Relaxed surfaces of ZnGaSnSb3 (Imm2)

Miller indices refer to the conventional cell with roughly a = 4.5 Å, b = 4.5 Å, c = 18.8 Å. A slab's termination, or an adsorbate's site, needn't be the most stable one. Unless it was free, the lattice is the bulk crystal's, which may come from another functional.

A (112) slab (10 Ga, 30 Sb, 10 Sn and 10 Zn atoms), relaxed in r2SCAN+rVV10 with the first 24 atoms held:
60
Lattice="9.813 0 0 0.0188 12.5012 0 0 0 29.1252" pbc="T T F"
Zn 6.828 3.086 12.059
Sb 2.189 4.648 12.148
Zn 6.838 9.336 12.059
Sb 2.198 10.898 12.148
Sb 5.011 1.518 13.098
Sn 0.015 6.206 13.065
Sb 5.021 7.769 13.098
Sn 0.024 12.457 13.065
Sb 7.689 4.64 13.996
Sb 7.698 10.89 13.996
Ga 3.133 3.076 14.114
Ga 3.142 9.327 14.114
Zn 5.838 6.198 15.021
Zn 5.847 12.448 15.021
Sb 1.189 1.509 15.11
Sb 1.198 7.76 15.11
Sn 8.828 3.068 16.028
Sn 8.837 9.318 16.028
Sb 4.02 4.63 16.06
Sb 4.03 10.881 16.06
Sb 6.689 1.501 16.958
Sb 6.698 7.752 16.958
Ga 2.142 6.188 17.077
Ga 2.151 12.439 17.077
Sb 7.511 2.084 7.174
Sb 9.447 4.165 7.727
Sb 9.675 10.806 7.937
Sn 2.484 11.637 7.99
Ga 5.572 2.876 8.681
Zn 8.011 0.143 8.94
Sb 2.96 7.529 8.906
Ga 4.257 9.787 8.919
Sb 3.232 1.592 9.144
Zn 8.174 5.653 9.422
Sn 0.952 3.136 10.031
Sn 1.032 9.288 10.058
Sb 6.166 11.037 10.126
Sb 5.884 4.843 10.312
Sb 8.66 7.714 10.979
Sb 8.714 1.514 11.06
Ga 3.926 6.436 11.127
Ga 4.151 12.497 11.148
Zn 4.853 9.358 18.049
Sb 0.144 10.909 18.007
Zn 5.078 3.32 18.056
Sb 0.203 4.587 18.108
Sb 3.225 1.577 18.849
Sn 7.811 6.136 19.048
Sb 2.834 7.902 19.005
Sn 7.855 -0.001 19.055
Ga 0.89 2.417 19.543
Ga 0.852 9.431 20.087
Sb 5.699 10.968 20.053
Sb 5.993 4.37 20.259
Zn 4.515 6.455 20.286
Zn 3.367 12.11 20.512
Sb 8.98 7.672 21.143
Sn 6.288 8.481 21.136
Sb 9.306 1.032 21.287
Sb 1.342 11.353 21.9

A (001) slab (4 Ga, 12 Sb, 4 Sn and 4 Zn atoms), relaxed in r2SCAN+rVV10 with the first 14 atoms held:
24
Lattice="6.2506 0 0 0.0295 6.2506 0 0 0 32.884" pbc="T T F"
Sb 1.57 1.563 12.07
Sb 4.71 4.688 12.07
Ga 0 0 13.593
Ga 3.14 3.125 13.593
Sb 4.695 1.563 15.052
Sb 1.585 4.688 15.052
Zn 3.125 0 16.442
Zn 0.015 3.125 16.442
Sb 1.57 1.563 17.872
Sb 4.71 4.688 17.872
Sn 0 0 19.601
Sn 3.14 3.125 19.601
Sb 4.695 1.563 21.372
Sb 1.585 4.688 21.372
Zn 0 0 8.424
Sb 4.476 1.783 8.503
Sb 1.804 4.468 8.503
Sn 3.125 0 10.3
Sn 0.015 3.125 10.3
Ga 3.125 0 22.942
Ga 0.015 3.125 22.942
Sb 1.357 1.351 24.448
Sb 4.923 4.9 24.448
Zn 3.14 3.125 24.631

A (015) slab (10 Ga, 30 Sb, 10 Sn and 10 Zn atoms), relaxed in r2SCAN+rVV10 with the first 20 atoms held:
60
Lattice="8.8189 0 0 2.2047 14.4637 0 0 0 27.892" pbc="T T F"
Zn 2.205 2.501 11.844
Zn 6.614 2.501 11.844
Sb 2.205 5.091 12.204
Sb 6.614 5.091 12.204
Sn 2.205 13.237 12.838
Sn 6.614 13.237 12.838
Sb 4.409 1.581 12.939
Sb 8.819 1.581 12.939
Ga 4.409 9.422 13.936
Ga 8.819 9.422 13.936
Sb 4.409 12.098 14.194
Sb 8.819 12.098 14.194
Zn 2.205 5.894 14.693
Zn 6.614 5.894 14.693
Sb 2.205 8.483 15.054
Sb 6.614 8.483 15.054
Sn 4.409 2.165 15.688
Sn 8.819 2.165 15.688
Sb 4.409 4.974 15.788
Sb 8.819 4.974 15.788
Sn 2.108 6.339 6.667
Sn 6.709 6.326 6.663
Sb 1.441 9.196 7.117
Sb 7.365 9.185 7.119
Sb 4.407 5.794 8.409
Sb 8.819 5.564 8.465
Ga 8.822 2.995 8.738
Ga 4.403 3.182 8.656
Sb 2.251 1.778 9.231
Sb 6.565 1.795 9.227
Zn 4.434 13.687 9.535
Zn 8.796 13.71 9.523
Sn 6.701 9.618 9.841
Sn 2.116 9.662 9.832
Sb 2.196 12.524 10.071
Sb 6.624 12.466 10.087
Ga 4.407 6.049 11.082
Ga 8.821 6.019 11.093
Sb 4.401 8.734 11.286
Sb 8.828 8.685 11.413
Ga 4.408 12.933 16.753
Ga 8.821 12.912 16.757
Sb 2.204 1.12 17.114
Sb 6.615 1.107 17.111
Zn 2.409 9.116 17.65
Zn 6.413 9.121 17.649
Sb 2.213 11.802 17.772
Sb 6.606 11.807 17.771
Sb 8.819 8.294 18.262
Sn 4.412 5.591 18.546
Sn 8.819 5.502 18.555
Sb 4.412 8.337 19.086
Ga 2.202 2.009 19.741
Ga 6.619 2 19.734
Zn 2.222 13.515 19.653
Zn 6.6 13.522 19.65
Sb 2.225 4.64 20.079
Sb 6.595 4.632 20.078
Sb 4.41 1.136 21.028
Sb 8.82 1.129 21.029

A (013) slab (4 Ga, 12 Sb, 4 Sn and 4 Zn atoms), relaxed in r2SCAN+rVV10 with the first 12 atoms held:
24
Lattice="4.4094 0 0 2.2047 11.4319 0 0 0 26.1581" pbc="T T F"
Zn 4.409 2.578 10.745
Sn 4.409 10.152 10.779
Ga 2.205 6.184 10.891
Sb 2.205 1.414 11.576
Sb 4.409 4.996 11.74
Sb 2.205 8.711 11.808
Zn 4.409 5.153 14.35
Sn 2.205 1.295 14.384
Ga 2.205 8.759 14.496
Sb 2.205 3.99 15.181
Sb 4.409 7.572 15.344
Sb 2.205 11.286 15.413
Sn 4.409 7.429 6.639
Ga 2.205 3.855 7.847
Zn 2.205 11.355 7.776
Sb 4.409 10.043 7.938
Sb 4.409 2.485 8.042
Sb 2.205 6.419 8.222
Sn 2.205 3.113 17.957
Sb 4.409 9.045 17.971
Ga 2.205 10.668 17.972
Zn 4.409 6.449 18.61
Sb 4.409 1.677 19.129
Sb 2.205 5.453 19.477

A (105) slab (10 Ga, 30 Sb, 10 Sn and 10 Zn atoms), relaxed in r2SCAN+rVV10 with the first 20 atoms held:
60
Lattice="8.8605 0 0 -2.2151 14.4238 0 0 0 28.0719" pbc="T T F"
Sb 2.215 11.1 12.094
Sb 6.645 11.1 12.094
Ga 2.215 8.474 12.401
Ga 6.645 8.474 12.401
Sb 2.215 0.179 12.827
Sb 6.645 0.179 12.827
Zn 0 11.996 13.156
Zn 4.43 11.996 13.156
Sn 0 1.294 14.149
Sn 4.43 1.294 14.149
Sb 0 4.121 14.08
Sb 4.43 4.121 14.08
Sb 2.215 7.73 14.938
Sb 6.645 7.73 14.938
Ga 2.215 5.104 15.245
Ga 6.645 5.104 15.245
Sb 0 11.233 15.671
Sb 4.43 11.233 15.671
Zn 0 8.626 16
Zn 4.43 8.626 16
Sb 2.214 7.345 6.882
Sb 6.643 7.333 6.877
Sb 0.014 11.141 8.109
Sb 4.41 11.146 8.11
Zn 2.24 5.317 8.348
Zn 6.643 5.309 8.346
Sn -0.006 8.367 8.396
Sn 4.433 8.373 8.392
Sb 2.21 14.407 8.823
Ga 6.643 11.713 9.502
Ga 2.211 11.84 9.525
Sb 6.643 14.337 9.753
Sb 2.219 3.471 10.1
Sb 6.639 3.467 10.1
Zn 2.417 0.732 10.225
Zn 6.436 0.724 10.224
Sb -0.001 7.583 11.155
Sb 4.431 7.59 11.153
Sn -0.003 4.766 11.335
Sn 4.431 4.777 11.337
Sb -0.006 0.701 16.862
Sb 4.436 0.772 17.022
Sn 2.217 12.345 17.024
Sn 6.644 12.275 17.03
Sb 2.207 4.347 17.794
Sb 6.654 4.389 17.809
Ga 2.129 1.721 18.09
Ga 6.733 1.753 18.097
Zn 0.021 5.599 18.369
Zn 4.411 5.573 18.366
Sb 4.399 8.137 18.614
Sb 0.031 8.159 18.619
Sb 6.641 11.471 19.784
Sb 2.216 11.824 19.844
Ga -0.152 13.096 20.153
Ga 4.579 13.103 20.152
Sn 6.642 8.578 20.368
Sn 2.219 8.802 20.391
Sb 1.458 1.155 20.649
Sb 7.406 1.16 20.65

A (103) slab (4 Ga, 12 Sb, 4 Sn and 4 Zn atoms), relaxed in r2SCAN+rVV10 with the first 12 atoms held:
24
Lattice="4.4303 0 0 -2.2151 11.4138 0 0 0 26.1749" pbc="T T F"
Sb 2.215 6.189 10.734
Sb 0 2.613 10.896
Sb 0 10.319 10.965
Zn 2.215 3.745 11.702
Sn 0 7.598 11.736
Ga 0 0.146 11.848
Sb 2.215 3.633 14.327
Sb 0 0.058 14.49
Sb 0 7.763 14.559
Zn 2.215 1.19 15.295
Sn 0 5.043 15.329
Ga 2.215 9.005 15.441
Sb 2.215 9.132 6.904
Sb 2.215 1.691 7.101
Sb 0 5.361 8.019
Zn 2.216 6.793 8.043
Sn 0 10.44 8.094
Ga 0.001 2.683 8.255
Sb 2.215 1.428 17.954
Sb 2.215 9.015 18.128
Sb 0 5.003 18.216
Ga 2.215 6.454 18.318
Zn 0 10.317 18.333
Sn 0 2.347 19.564

A (211) slab (6 Ga, 18 Sb, 6 Sn and 6 Zn atoms), relaxed in r2SCAN+rVV10 with the first 14 atoms held:
36
Lattice="9.813 0 0 -2.9908 9.4344 0 0 0 25.5268" pbc="T T F"
Sb -1.134 6.893 10.536
Ga 5.123 3.685 11.066
Sb 5.011 8.841 11.22
Sn 1.006 5.491 11.699
Sb 4.18 1.305 11.886
Zn 6.828 7.336 12.348
Sb -0.134 3.049 12.498
Ga 3.133 9.276 13.028
Sb 6.011 4.997 13.182
Sn 2.006 1.647 13.662
Sb 2.189 6.896 13.849
Zn 7.828 3.493 14.31
Sb -2.124 8.64 14.461
Ga 4.133 5.432 14.991
Sn 2.506 3.292 7.407
Sb 6.223 8.02 7.357
Sb 2.007 8.816 7.736
Ga 4.898 2.034 8.025
Sb 0.771 1.015 8.548
Zn 7.105 5.924 8.622
Ga 4.061 7.694 9.042
Sb 6.943 3.337 9.157
Sn 0.052 9.26 9.703
Sb 3.159 5.045 9.792
Zn 8.802 1.77 10.336
Sb 6.995 1.1 15.242
Sn 0.027 7.149 15.625
Sb 3.051 3.146 15.781
Ga 4.637 1.137 16.347
Sb -0.888 4.591 16.443
Zn 5.192 8.59 16.551
Sb 0.687 0.341 17.247
Zn 6.725 5.529 17.323
Sb 4.36 6.36 17.476
Sb 0.378 8.844 17.885
Sn 1.172 3.139 17.958

A (101) slab (4 Ga, 12 Sb, 4 Sn and 4 Zn atoms), relaxed in r2SCAN+rVV10 with the first 12 atoms held:
24
Lattice="4.4303 0 0 -2.2151 9.5597 0 0 0 30.3052" pbc="T T F"
Sb 2.215 3.777 11.431
Ga 0 5.259 11.782
Sb 2.215 9.423 12.769
Sn 2.215 1.546 13.167
Sb 0 6.17 14.264
Zn 2.215 7.523 14.584
Sb 2.215 2.76 15.721
Ga 0 4.242 16.072
Sb 2.215 8.406 17.059
Sn 2.215 0.529 17.458
Sb 0 5.154 18.554
Zn 2.215 6.506 18.875
Sb 2.215 4.658 6.94
Ga 0 5.64 8.057
Sb 0 0.891 8.239
Sn 2.215 2.538 8.839
Sb 0 7.278 10.085
Zn 2.215 8.728 10.201
Sb 2.215 1.655 20.057
Ga 0 3.192 20.337
Sb 2.215 7.721 21.206
Sn 0 9.26 22.219
Zn 2.215 5.37 22.396
Sb 0 4.109 22.788

A (011) slab (4 Ga, 12 Sb, 4 Sn and 4 Zn atoms), relaxed in r2SCAN+rVV10 with the first 12 atoms held:
24
Lattice="4.4094 0 0 2.2047 9.5621 0 0 0 30.3554" pbc="T T F"
Ga 2.205 4.314 11.45
Sb 4.409 2.895 11.788
Sn 4.409 8.031 12.842
Sb 2.205 6.309 13.252
Zn 4.409 2.056 14.265
Sb 2.205 0.665 14.596
Ga 2.205 5.34 15.76
Sb 4.409 3.921 16.098
Sn 4.409 9.058 17.151
Sb 2.205 7.335 17.562
Zn 4.409 3.082 18.574
Sb 2.205 1.691 18.906
Sb 4.409 1.775 7.376
Ga 2.205 3.136 7.858
Sn 4.409 7.131 8.136
Sb 2.205 5.508 9.072
Zn 4.409 1.014 9.914
Sb 4.409 9.115 10.252
Sb 4.409 5.087 20.244
Ga 2.205 6.591 20.169
Sn 2.205 0.484 21.475
Sb 2.205 8.362 22.121
Zn 4.409 3.534 22.335
Sb 2.205 2.618 23.292

A (118) slab (6 Ga, 18 Sb, 6 Sn and 6 Zn atoms), relaxed in r2SCAN+rVV10 with the first 14 atoms held:
36
Lattice="6.2506 0 0 3.0664 15.5822 0 0 0 25.2595" pbc="T T F"
Zn 3.155 0.536 10.657
Sb 4.71 2.644 10.871
Sn 3.14 4.93 11.326
Sb 4.695 7.24 11.814
Ga 3.125 9.403 12.103
Sb 4.681 11.528 12.341
Zn 3.111 13.611 12.523
Sb 1.599 0.136 12.737
Sn 6.28 2.422 13.192
Sb 1.585 4.733 13.679
Ga 6.265 6.896 13.968
Sb 7.821 9.021 14.206
Zn 6.251 11.104 14.388
Sb 7.806 13.211 14.603
Sn 2.805 9.884 7.39
Sb 3.964 7.107 7.562
Sb 4.819 12.02 7.814
Sb 1.876 0.721 8.343
Sb 1.844 5.422 8.864
Ga 3.552 14.104 8.869
Zn 0.565 2.714 9.223
Sn 6.134 7.476 9.419
Sb 7.776 9.757 9.943
Ga 6.096 11.838 10.119
Sb 7.72 13.952 10.507
Sn 6.184 15.472 15.117
Sb 4.72 2.232 15.544
Ga 3.188 4.435 15.822
Zn 3.501 9.101 15.905
Sb 4.632 6.649 16.072
Sn 3.463 12.957 16.591
Sb 5.118 10.82 16.901
Ga 0.593 1.897 17.097
Zn 6.428 5.441 17.35
Sb 4.834 15.199 17.636
Sb 1.969 3.869 18.146

A (1 2 11) slab (8 Ga, 24 Sb, 8 Sn and 8 Zn atoms), relaxed in r2SCAN+rVV10 with the first 18 atoms held:
48
Lattice="9.8691 0 0 -3.0018 14.3195 0 0 0 24.3516" pbc="T T F"
Ga 0.976 12.49 10.316
Sb 1.97 9.996 10.444
Zn 4.953 2.278 10.553
Sb 2.946 14.19 10.782
Sb 6.923 3.96 10.997
Sn 5.929 6.588 11.026
Ga 6.905 10.985 11.602
Sb 7.899 8.491 11.73
Zn 1.013 0.773 11.839
Sb -0.994 12.685 12.068
Sb 2.983 2.455 12.283
Sn 1.989 5.083 12.312
Ga 2.964 9.48 12.888
Sb 3.959 6.986 13.016
Zn 3.94 13.588 13.125
Sb 4.935 11.18 13.354
Sb 8.912 0.95 13.569
Sn 7.918 3.578 13.598
Sb 7.968 8.157 7.4
Sb 0.319 12.726 7.683
Sn -1.879 10.965 7.792
Sb 4.402 2.567 7.942
Sn 3.607 9.736 8.034
Ga 2.443 0.878 8.266
Zn 3.59 4.95 8.409
Sb 5.245 7.284 8.371
Sb 5.668 11.42 9.202
Sb 0.114 1.385 9.361
Ga 5.072 13.963 9.361
Sb 1.245 5.611 9.59
Sn -0.076 8.143 9.703
Zn -0.65 3.822 9.758
Sb -0.01 5.549 14.241
Ga -1.041 8.09 14.242
Zn -0.005 12.441 14.539
Sb 0.933 9.862 14.572
Sn 4.161 2.048 14.841
Sb 2.169 13.783 15.062
Ga 5.172 6.374 15.369
Zn 6.49 10.515 15.351
Sb 6.114 3.911 15.729
Sn 0.597 0.377 15.789
Ga 1.718 4.758 16.132
Sb 7.041 8.087 16.149
Zn 2.1 8.32 16.195
Sb -1.79 12.189 16.576
Sb 2.218 2.332 16.973
Sb 3.299 6.435 17.342

A (116) slab (5 Ga, 15 Sb, 5 Sn and 5 Zn atoms), relaxed in r2SCAN+rVV10 with the first 6 atoms held:
30
Lattice="6.2506 0 0 -0.0442 13.2073 0 0 0 23.3681" pbc="T T F"
Sb 4.71 4.228 11.542
Zn 3.155 2.112 11.628
Sb 4.725 0.024 11.742
Sn 3.14 6.556 11.669
Sb 4.695 8.912 11.826
Ga 3.125 11.094 11.807
Sb 4.813 4.4 7.024
Sb 4.895 8.781 6.965
Sb 4.992 0.219 7.131
Zn 3.637 6.587 7.738
Sn 3.588 11.109 7.767
Ga 3.525 2.334 7.903
Zn 6.148 4.315 9.28
Sb 1.569 6.393 9.319
Sn 0.018 8.755 9.444
Ga 6.202 0.102 9.555
Sb 1.516 2.252 9.565
Sb 1.527 11.148 9.649
Sb 1.529 1.932 13.718
Sn 0.019 4.315 13.901
Sb 1.549 6.711 14.005
Sb 1.571 11.06 13.97
Zn 6.079 13.063 13.968
Ga 0.015 8.93 14.053
Sn 3.541 1.977 15.618
Ga 3.685 6.625 15.572
Zn 3.603 10.929 15.59
Sb 4.932 8.77 16.32
Sb 4.846 4.379 16.385
Sb 4.957 13.024 16.404
